Relaxed surfaces of Zn2NiTeRe2O14 (P-31c)

Miller indices refer to the conventional cell with roughly a = 5.0 Å, c = 23.3 Å. A slab's termination, or an adsorbate's site, needn't be the most stable one. Unless it was free, the lattice is the bulk crystal's, which may come from another functional.

A (0001) slab (2 Ni, 28 O, 4 Re, 2 Te and 4 Zn atoms), relaxed in r2SCAN+rVV10:
40
Lattice="4.9737 0 0 -2.4869 4.3074 0 0 0 37.7559" pbc="T T F"
O 2.487 1.436 7.281
Re 2.487 1.436 8.972
O 1.588 0.066 9.56
O 4.123 1.342 9.56
O 1.75 2.899 9.56
Zn 0 0 10.85
O 3.186 0.041 11.998
O 0.93 1.528 11.998
O 3.345 2.738 11.998
Ni 2.487 1.436 13.032
Te 0 2.872 13.03
O 1.789 0.04 14.064
O 4.044 1.529 14.064
O 1.627 2.738 14.064
Zn 0 0 15.206
O 3.393 0.082 16.501
O 0.861 1.328 16.501
O 3.206 2.898 16.501
Re 2.487 1.436 17.103
O 2.487 1.436 18.803
O 0 2.872 18.953
Re 0 2.872 20.653
O -0.72 1.409 21.255
O 1.626 2.979 21.255
O -0.906 4.226 21.255
Zn 0 0 22.55
O 0.859 1.57 23.691
O -1.557 2.778 23.691
O 0.698 4.267 23.691
Te 2.487 1.436 24.725
Ni 0 2.872 24.724
O -0.858 1.569 25.758
O 1.557 2.78 25.758
O -0.699 4.266 25.758
Zn 0 0 26.906
O 0.737 1.408 28.196
O -1.636 2.965 28.196
O 0.899 4.241 28.196
Re 0 2.872 28.784
O 0 2.872 30.475

A (0001) slab (4 Ni, 56 O, 8 Re, 4 Te and 8 Zn atoms), relaxed in r2SCAN+rVV10 with the first 42 atoms held:
80
Lattice="4.9737 0 0 -2.4869 4.3074 0 0 0 61.1414" pbc="T T F"
O 2.487 1.436 18.803
O 0 2.872 18.953
Re 0 2.872 20.653
O -0.72 1.41 21.255
O 1.626 2.979 21.255
O -0.906 4.226 21.255
Zn 0 0 22.549
O 0.859 1.569 23.691
O -1.557 2.779 23.691
O 0.698 4.267 23.691
Te 2.487 1.436 24.724
Ni 0 2.872 24.724
O -0.859 1.569 25.757
O 1.557 2.779 25.757
O -0.698 4.267 25.757
Zn 0 0 26.9
O 0.72 1.41 28.194
O -1.626 2.979 28.194
O 0.906 4.226 28.194
Re 0 2.872 28.796
O 0 2.872 30.496
O 2.487 1.436 30.646
Re 2.487 1.436 32.346
O 1.581 0.081 32.948
O 4.113 1.328 32.948
O 1.767 2.898 32.948
Zn 0 0 34.242
O 3.185 0.041 35.384
O 0.93 1.529 35.384
O 3.346 2.738 35.384
Ni 2.487 1.436 36.417
Te 0 2.872 36.417
O 1.788 0.041 37.45
O 4.044 1.529 37.45
O 1.628 2.738 37.45
Zn 0 0 38.592
O 3.393 0.081 39.887
O 0.861 1.328 39.887
O 3.207 2.898 39.887
Re 2.487 1.436 40.488
O 2.487 1.436 42.189
O 0 2.872 42.338
O 2.487 1.436 7.281
Re 2.487 1.436 8.972
O 1.588 0.066 9.56
O 4.123 1.342 9.56
O 1.75 2.899 9.56
Zn 0 0 10.85
O 3.186 0.041 11.998
O 0.93 1.528 11.998
O 3.345 2.738 11.998
Ni 2.487 1.436 13.032
Te 0 2.872 13.03
O 1.789 0.04 14.064
O 4.044 1.529 14.064
O 1.627 2.738 14.064
Zn 0 0 15.206
O 3.393 0.082 16.501
O 0.861 1.328 16.501
O 3.206 2.898 16.501
Re 2.487 1.436 17.103
Re 0 2.872 44.039
O -0.72 1.409 44.641
O 1.626 2.979 44.641
O -0.906 4.226 44.641
Zn 0 0 45.935
O 0.859 1.57 47.077
O -1.557 2.778 47.077
O 0.698 4.267 47.077
Te 2.487 1.436 48.111
Ni 0 2.872 48.109
O -0.858 1.569 49.143
O 1.557 2.78 49.143
O -0.699 4.266 49.143
Zn 0 0 50.291
O 0.737 1.408 51.581
O -1.636 2.965 51.581
O 0.899 4.241 51.581
Re 0 2.872 52.17
O 0 2.872 53.861
